Relaxed structures from a DFT study of CHNC(CH3)NC adsorbed on Ru(0001)

They can include metastable forms and reference structures, such as a clean host or a free molecule. Learned potentials proposed many of the starting structures, and made any amorphous part.

A slab (C4H4N2Ru64), relaxed in rev-vdW-DF2 with the first 32 atoms held:
74
Lattice="10.8425 0 0 -5.4212 9.3898 0 0 0 25" pbc="T T F"
Ru 0 1.565 6
Ru 2.711 1.565 6
Ru 5.421 1.565 6
Ru 8.132 1.565 6
Ru -1.355 3.912 6
Ru 1.355 3.912 6
Ru 4.066 3.912 6
Ru 6.777 3.912 6
Ru -2.711 6.26 6
Ru 0 6.26 6
Ru 2.711 6.26 6
Ru 5.421 6.26 6
Ru -4.066 8.607 6
Ru -1.355 8.607 6
Ru 1.355 8.607 6
Ru 4.066 8.607 6
Ru 1.355 0.783 8.138
Ru 4.066 0.783 8.138
Ru 6.777 0.783 8.138
Ru 9.487 0.783 8.138
Ru 0 3.13 8.138
Ru 2.711 3.13 8.138
Ru 5.421 3.13 8.138
Ru 8.132 3.13 8.138
Ru -1.355 5.477 8.138
Ru 1.355 5.477 8.138
Ru 4.066 5.477 8.138
Ru 6.777 5.477 8.138
Ru -2.711 7.825 8.138
Ru 0 7.825 8.138
Ru 2.711 7.825 8.138
Ru 5.421 7.825 8.138
Ru 5.427 1.532 10.245
Ru -2.697 6.254 10.247
Ru 2.709 6.252 10.245
Ru 0.008 1.559 10.269
Ru 2.726 1.56 10.27
Ru 8.131 1.563 10.271
Ru -1.349 3.917 10.27
Ru 1.363 3.916 10.271
Ru 4.061 3.906 10.259
Ru 6.793 3.906 10.258
Ru 0.007 6.249 10.276
Ru 5.427 6.245 10.271
Ru -4.057 8.599 10.272
Ru -1.348 8.607 10.276
Ru 1.358 8.608 10.28
Ru 4.071 8.6 10.272
Ru 1.376 0.786 12.333
Ru 9.471 0.789 12.334
Ru 0.001 3.12 12.327
Ru 2.65 3.136 12.335
Ru 8.2 3.142 12.333
Ru -1.371 5.474 12.325
Ru 1.378 5.478 12.327
Ru -2.706 7.831 12.331
Ru 0.001 7.783 12.334
Ru 2.709 7.832 12.328
Ru 5.425 7.855 12.331
Ru 4.008 0.727 12.408
Ru 6.837 0.729 12.406
Ru 5.423 3.144 12.371
Ru 4.092 5.481 12.397
Ru 6.756 5.482 12.399
C 5.426 1.47 13.668
C 5.424 5.241 14.066
N 5.423 3.883 14.233
N 5.422 1.734 14.972
H 5.424 5.884 14.96
C 5.422 3.029 15.289
C 5.417 3.527 16.694
H 4.514 4.127 16.891
H 6.289 4.173 16.881
H 5.441 2.68 17.385

A slab (C4H4N2Ru64), relaxed in rev-vdW-DF2 with the first 32 atoms held:
74
Lattice="10.8425 0 0 -5.4212 9.3898 0 0 0 25" pbc="T T F"
Ru 0 1.565 6
Ru 2.711 1.565 6
Ru 5.421 1.565 6
Ru 8.132 1.565 6
Ru -1.355 3.912 6
Ru 1.355 3.912 6
Ru 4.066 3.912 6
Ru 6.777 3.912 6
Ru -2.711 6.26 6
Ru 0 6.26 6
Ru 2.711 6.26 6
Ru 5.421 6.26 6
Ru -4.066 8.607 6
Ru -1.355 8.607 6
Ru 1.355 8.607 6
Ru 4.066 8.607 6
Ru 1.355 0.783 8.138
Ru 4.066 0.783 8.138
Ru 6.777 0.783 8.138
Ru 9.487 0.783 8.138
Ru 0 3.13 8.138
Ru 2.711 3.13 8.138
Ru 5.421 3.13 8.138
Ru 8.132 3.13 8.138
Ru -1.355 5.477 8.138
Ru 1.355 5.477 8.138
Ru 4.066 5.477 8.138
Ru 6.777 5.477 8.138
Ru -2.711 7.825 8.138
Ru 0 7.825 8.138
Ru 2.711 7.825 8.138
Ru 5.421 7.825 8.138
Ru 4.085 3.915 10.233
Ru 5.418 1.549 10.282
Ru 0.005 1.552 10.285
Ru 2.722 1.561 10.26
Ru 8.143 1.565 10.273
Ru -1.355 3.898 10.276
Ru 1.365 3.904 10.264
Ru 6.782 3.902 10.267
Ru -2.704 6.251 10.272
Ru -0.001 6.261 10.273
Ru 2.718 6.254 10.262
Ru 5.424 6.259 10.271
Ru -4.057 8.606 10.27
Ru -1.342 8.606 10.262
Ru 1.358 8.605 10.261
Ru 4.077 8.602 10.267
Ru 6.8 0.801 12.329
Ru 9.471 0.758 12.332
Ru -0.024 3.137 12.329
Ru 5.429 3.126 12.326
Ru 8.112 3.12 12.331
Ru -1.357 5.434 12.326
Ru 1.345 5.505 12.323
Ru 4.056 5.469 12.321
Ru 6.769 5.464 12.328
Ru 2.694 7.823 12.33
Ru 5.419 7.821 12.337
Ru 1.328 0.812 12.42
Ru 2.689 3.18 12.363
Ru -2.796 7.73 12.36
Ru 0.074 7.766 12.412
Ru 4.043 0.814 12.474
C -1.306 8.464 13.629
C 2.061 2.225 14.031
N 2.832 1.097 14.143
H 1.465 2.539 14.899
N -1.801 8.474 14.887
C 2.899 0.151 15.162
H 1.052 0.351 16.214
C 2.136 0.328 16.424
H 2.396 1.277 16.918
H -3.071 8.885 17.102

A slab (C4H4N2Ru64), relaxed in rev-vdW-DF2 with the first 32 atoms held:
74
Lattice="10.8425 0 0 -5.4212 9.3898 0 0 0 25" pbc="T T F"
Ru 0 1.565 6
Ru 2.711 1.565 6
Ru 5.421 1.565 6
Ru 8.132 1.565 6
Ru -1.355 3.912 6
Ru 1.355 3.912 6
Ru 4.066 3.912 6
Ru 6.777 3.912 6
Ru -2.711 6.26 6
Ru 0 6.26 6
Ru 2.711 6.26 6
Ru 5.421 6.26 6
Ru -4.066 8.607 6
Ru -1.355 8.607 6
Ru 1.355 8.607 6
Ru 4.066 8.607 6
Ru 1.355 0.783 8.138
Ru 4.066 0.783 8.138
Ru 6.777 0.783 8.138
Ru 9.487 0.783 8.138
Ru 0 3.13 8.138
Ru 2.711 3.13 8.138
Ru 5.421 3.13 8.138
Ru 8.132 3.13 8.138
Ru -1.355 5.477 8.138
Ru 1.355 5.477 8.138
Ru 4.066 5.477 8.138
Ru 6.777 5.477 8.138
Ru -2.711 7.825 8.138
Ru 0 7.825 8.138
Ru 2.711 7.825 8.138
Ru 5.421 7.825 8.138
Ru 2.733 1.553 10.243
Ru 5.438 1.567 10.246
Ru -1.339 8.611 10.247
Ru 0.007 1.56 10.283
Ru 8.149 1.562 10.273
Ru -1.348 3.904 10.274
Ru 1.367 3.904 10.283
Ru 4.071 3.909 10.267
Ru 6.781 3.914 10.269
Ru -2.707 6.252 10.28
Ru -0.001 6.267 10.275
Ru 2.713 6.256 10.263
Ru 5.42 6.255 10.273
Ru -4.066 8.608 10.303
Ru 1.35 8.607 10.264
Ru 4.072 8.606 10.268
Ru 6.798 0.805 12.323
Ru 9.471 0.775 12.327
Ru 5.456 3.136 12.321
Ru 8.126 3.127 12.324
Ru -0.031 3.154 12.327
Ru -1.354 5.429 12.328
Ru 1.34 5.5 12.327
Ru 4.055 5.472 12.325
Ru 6.763 5.454 12.324
Ru 2.688 7.822 12.329
Ru 5.365 7.794 12.331
Ru 1.271 0.773 12.423
Ru 4.108 0.832 12.442
Ru 2.701 3.165 12.374
Ru -2.777 7.743 12.377
Ru 0.045 7.788 12.422
C -1.323 8.619 13.633
C 2.779 1.539 13.793
H 2.839 2.655 14.199
N -2.235 8.166 14.513
N 1.898 0.843 14.58
C -3.352 8.901 14.814
H 6.43 7.153 15.467
H 5.466 8.679 15.489
C -4.389 8.232 15.658
H -4.124 8.388 16.718

A slab (C4H4N2Ru64), relaxed in rev-vdW-DF2 with the first 32 atoms held:
74
Lattice="10.8425 0 0 -5.4212 9.3898 0 0 0 25" pbc="T T F"
Ru 0 1.565 6
Ru 2.711 1.565 6
Ru 5.421 1.565 6
Ru 8.132 1.565 6
Ru -1.355 3.912 6
Ru 1.355 3.912 6
Ru 4.066 3.912 6
Ru 6.777 3.912 6
Ru -2.711 6.26 6
Ru 0 6.26 6
Ru 2.711 6.26 6
Ru 5.421 6.26 6
Ru -4.066 8.607 6
Ru -1.355 8.607 6
Ru 1.355 8.607 6
Ru 4.066 8.607 6
Ru 1.355 0.783 8.138
Ru 4.066 0.783 8.138
Ru 6.777 0.783 8.138
Ru 9.487 0.783 8.138
Ru 0 3.13 8.138
Ru 2.711 3.13 8.138
Ru 5.421 3.13 8.138
Ru 8.132 3.13 8.138
Ru -1.355 5.477 8.138
Ru 1.355 5.477 8.138
Ru 4.066 5.477 8.138
Ru 6.777 5.477 8.138
Ru -2.711 7.825 8.138
Ru 0 7.825 8.138
Ru 2.711 7.825 8.138
Ru 5.421 7.825 8.138
Ru -1.36 3.916 10.235
Ru 0.006 1.561 10.262
Ru 2.722 1.567 10.287
Ru 5.429 1.564 10.268
Ru 8.138 1.562 10.261
Ru 1.36 3.914 10.263
Ru 4.064 3.908 10.273
Ru 6.784 3.906 10.272
Ru -2.699 6.26 10.268
Ru 0.025 6.257 10.278
Ru 2.709 6.262 10.261
Ru 5.433 6.26 10.272
Ru -4.047 8.604 10.276
Ru -1.355 8.604 10.273
Ru 1.364 8.602 10.257
Ru 4.069 8.596 10.274
Ru 1.366 0.747 12.328
Ru 4.097 0.778 12.331
Ru 6.788 0.763 12.333
Ru 9.471 0.76 12.326
Ru 5.424 3.128 12.336
Ru 8.144 3.123 12.323
Ru -1.349 5.483 12.324
Ru 6.79 5.47 12.328
Ru -2.691 7.805 12.332
Ru -0.019 7.83 12.33
Ru 5.459 7.84 12.326
Ru -0.029 3.074 12.363
Ru 2.696 3.071 12.419
Ru 4.188 5.453 12.359
Ru 2.721 7.914 12.416
Ru 1.344 5.441 12.479
C 2.825 6.372 13.638
C 1.104 3.041 14.039
N 1.659 4.285 14.168
H 1.134 2.364 14.905
N 3.023 5.96 14.908
C 2.431 4.82 15.193
H 3.171 3.143 16.286
C 2.627 4.086 16.47
H 1.664 3.826 16.936
H 3.213 4.703 17.159

A slab (C4H4N2Ru64), relaxed in rev-vdW-DF2 with the first 32 atoms held:
74
Lattice="10.8425 0 0 -5.4212 9.3898 0 0 0 25" pbc="T T F"
Ru 0 1.565 6
Ru 2.711 1.565 6
Ru 5.421 1.565 6
Ru 8.132 1.565 6
Ru -1.355 3.912 6
Ru 1.355 3.912 6
Ru 4.066 3.912 6
Ru 6.777 3.912 6
Ru -2.711 6.26 6
Ru 0 6.26 6
Ru 2.711 6.26 6
Ru 5.421 6.26 6
Ru -4.066 8.607 6
Ru -1.355 8.607 6
Ru 1.355 8.607 6
Ru 4.066 8.607 6
Ru 1.355 0.783 8.138
Ru 4.066 0.783 8.138
Ru 6.777 0.783 8.138
Ru 9.487 0.783 8.138
Ru 0 3.13 8.138
Ru 2.711 3.13 8.138
Ru 5.421 3.13 8.138
Ru 8.132 3.13 8.138
Ru -1.355 5.477 8.138
Ru 1.355 5.477 8.138
Ru 4.066 5.477 8.138
Ru 6.777 5.477 8.138
Ru -2.711 7.825 8.138
Ru 0 7.825 8.138
Ru 2.711 7.825 8.138
Ru 5.421 7.825 8.138
Ru -4.047 8.61 10.233
Ru 0.008 1.559 10.262
Ru 2.714 1.564 10.272
Ru 5.428 1.556 10.272
Ru 8.131 1.566 10.273
Ru -1.352 3.911 10.261
Ru 1.367 3.907 10.267
Ru 4.075 3.912 10.271
Ru 6.791 3.911 10.262
Ru -2.713 6.244 10.282
Ru 2.716 6.247 10.285
Ru 0.011 6.26 10.273
Ru 5.433 6.256 10.26
Ru -1.35 8.597 10.268
Ru 1.356 8.593 10.276
Ru 4.075 8.599 10.263
Ru 6.775 0.739 12.327
Ru 1.346 0.775 12.322
Ru 4.058 0.77 12.328
Ru 9.478 0.81 12.323
Ru -0.016 3.128 12.33
Ru 2.709 3.126 12.337
Ru -1.331 5.496 12.329
Ru 1.34 5.453 12.333
Ru -2.702 7.821 12.327
Ru -0.02 7.815 12.331
Ru 2.686 7.832 12.329
Ru 5.337 3.035 12.361
Ru 8.207 3.071 12.412
Ru 4.039 5.508 12.419
Ru 5.4 7.875 12.363
Ru 6.755 5.509 12.473
C 6.828 3.77 13.629
C 4.781 6.923 14.035
N 5.552 5.796 14.146
N 6.339 3.783 14.889
H 4.188 7.24 14.904
C 5.622 4.851 15.166
H 3.784 5.083 16.226
C 4.867 5.033 16.433
H 5.15 5.97 16.936
H 5.064 4.188 17.1
